Relaxed surfaces of Li7Nb12O24 (P-1)

Miller indices refer to the conventional cell with roughly a = 5.1 Å, b = 8.9 Å, c = 11.0 Å, alpha = 82.2°, beta = 76.6°, gamma = 90.0°. A slab's termination, or an adsorbate's site, needn't be the most stable one. Unless it was free, the lattice is the bulk crystal's, which may come from another functional.

A (001) slab (14 Li, 24 Nb and 48 O atoms, net moment 2.5 μB), relaxed in r2SCAN:
86
Lattice="10.1668 0 0 -5.0833 8.796 0 0 0 25.2712" pbc="T T F"
Li 7.52 1.467 7.722
Li 2.439 4.398 7.73
Li -2.636 7.331 7.72
O 6.713 0.065 8.769
O 4.108 1.465 8.847
O 9.14 1.471 8.77
O 6.711 2.862 8.772
O 1.63 2.955 8.777
O -0.931 4.411 8.841
O 4.09 4.401 8.775
O 1.609 5.817 8.772
O 6.706 5.934 8.773
O -1.015 7.324 8.774
O 4.134 7.312 8.836
O -3.431 8.745 8.778
Nb 3.329 0.004 10.039
Nb 0.694 1.453 9.962
Nb 5.776 1.457 10.029
Nb 3.302 2.974 10.05
Nb 8.387 2.99 10.033
Nb 0.775 4.38 10.047
Nb 5.861 4.388 9.969
Nb -1.798 5.815 10.034
Nb 3.264 5.848 10.049
Nb 0.748 7.359 9.966
Nb 5.781 7.354 10.03
Nb 3.321 8.752 10.028
O 1.648 0.012 11.258
O 6.718 0.006 11.265
O 4.099 1.502 11.311
O 9.19 1.5 11.262
O 1.563 2.846 11.274
O 6.656 2.885 11.268
O -0.895 4.407 11.312
O 4.212 4.401 11.28
O 1.547 5.926 11.28
O 6.652 5.909 11.267
O -0.964 7.288 11.267
O 4.117 7.29 11.309
Li 7.495 1.445 12.625
Li 2.412 1.476 12.628
Li -0.074 2.916 12.643
Li 5.009 2.948 12.646
Li 5.022 5.842 12.632
Li -0.082 5.892 12.621
Li 2.399 7.347 12.639
Li -2.663 7.297 12.65
O 0.776 1.546 13.997
O 5.849 1.508 14.003
O 3.315 2.893 14.009
O 8.406 2.891 13.961
O 0.69 4.381 14.013
O 5.787 4.386 14.006
O -1.781 5.9 14.004
O 3.305 5.899 13.962
O 0.77 7.279 14.005
O 5.874 7.262 13.991
O -1.85 8.781 13.959
O 3.209 8.787 13.991
Nb 1.563 0.013 15.224
Nb 4.118 1.402 15.238
Nb 9.202 1.418 15.221
Nb 6.729 2.936 15.242
Nb -0.991 4.389 15.232
Nb 4.1 4.436 15.243
Nb 1.641 5.835 15.241
Nb 4.158 7.34 15.222
Nb -0.947 7.373 15.238
Nb 6.644 0.005 15.302
Nb 1.644 2.939 15.309
Nb 6.673 5.829 15.305
O 8.397 2.927 16.424
O 3.288 5.876 16.435
O -1.815 8.777 16.431
O 0.708 1.438 16.494
O 5.793 1.53 16.499
O 3.365 2.921 16.501
O 5.792 4.327 16.502
O 0.685 4.444 16.493
O -1.73 5.865 16.497
O 0.715 7.254 16.498
O 5.812 7.371 16.499
O 3.332 8.787 16.496
Li 4.985 2.925 17.55
Li 4.983 8.79 17.541
Li -0.11 5.857 17.552

A (001) slab (7 Li, 12 Nb and 24 O atoms, net moment 2 μB), relaxed in r2SCAN with the first 22 atoms held:
43
Lattice="5.0834 0 0 0.0001 8.796 0 0 0 23.9001" pbc="T T F"
O 1.639 0.034 9.919
O 4.173 1.398 9.897
O 1.737 2.932 9.931
O 4.172 4.462 9.898
O 1.641 5.83 9.921
O 4.247 7.332 9.885
Li 5.003 -0.001 11.267
Li 2.554 1.465 11.262
Li 2.556 4.399 11.26
Li 5.001 5.862 11.269
O 3.384 0.067 12.632
O 0.835 1.43 12.61
O 3.31 2.928 12.644
O 0.833 4.43 12.608
O 3.386 5.798 12.631
O 0.737 7.328 12.599
Nb 1.653 5.908 13.847
Nb 1.649 8.746 13.849
Nb 4.251 1.477 13.918
Nb 1.622 2.934 13.853
Nb 4.248 4.383 13.916
Nb 4.171 7.329 13.904
O 1.642 0.031 7.481
O 4.192 1.433 7.48
O 1.684 2.902 7.483
O 4.222 4.429 7.47
O 1.634 5.865 7.469
O 4.241 7.338 7.465
Nb 0.796 1.507 8.647
Nb 3.41 2.97 8.626
Nb 0.826 4.345 8.643
Nb 3.306 5.88 8.613
Nb 0.855 7.322 8.631
Nb 3.335 8.751 8.611
O 0.862 1.452 15.15
O 0.861 4.41 15.15
O 3.312 2.93 15.234
O 3.302 5.869 15.231
O 0.834 7.327 15.15
O 3.301 8.787 15.231
Li 2.484 1.462 16.057
Li 2.485 4.4 16.058
Li 2.466 7.328 16.085
